Relaxed structures from a DFT study of these cases:
- solid B3N3H12 (SMILES [BH2-]1[NH2+][BH2-][NH2+][BH2-][NH2+]1); molecular crystal, 4 formula units per primitive cell
- gaseous B3N3H12 (SMILES [BH2-]1[NH2+][BH2-][NH2+][BH2-][NH2+]1); 4 formula units per primitive cell

They can include metastable forms, forms that only their symmetry keeps from distorting, and reference structures, such as a clean host or a free molecule. Many lattices were held, and may come from another functional.

The crystal (B3N3H12), relaxed in rev-vdW-DF2 with the lattice free:
{"group": "Pbcm", "cell": {"a": 4.341, "b": 12.01, "c": 11.004}, "sites": [["B", "4d", 0.3559, 0.6147, 0.75], ["B", "8e", 0.3527, 0.0775, 0.129], ["H", "4d", 0.007, 0.1449, 0.25], ["H", "4d", 0.2454, 0.7084, 0.75], ["H", "4d", 0.3272, 0.2157, 0.25], ["H", "4d", 0.3614, 0.1172, 0.75], ["H", "8e", 0.0082, 0.5532, 0.6268], ["H", "8e", 0.2411, 0.1246, 0.0404], ["H", "8e", 0.3262, 0.5879, 0.5578], ["H", "8e", 0.3649, 0.5793, 0.1263], ["N", "4d", 0.2433, 0.1354, 0.25], ["N", "8e", 0.2449, 0.5483, 0.6344]]}

A free molecule (3 B, 12 H and 3 N atoms), relaxed in rev-vdW-DF2:
18
pbc="F F F"
H 1.767 0.863 1.814
H 0.091 -0.239 2.17
H -1.771 1.751 -0.977
H -2.12 0.315 0.426
H 0.657 -2.112 -1.505
H -0.603 -2.098 0.097
H 0.491 2.014 0.019
H -0.517 1.986 1.287
H 2.01 -0.402 -0.311
H 1.695 -1.531 0.806
H -0.204 0.153 -2.058
H -1.527 -0.723 -1.736
B 0.786 0.311 1.343
B -1.312 0.837 -0.312
B 0.128 -1.453 -0.624
N -0.103 1.381 0.57
N 1.252 -0.774 0.275
N -0.722 -0.279 -1.282
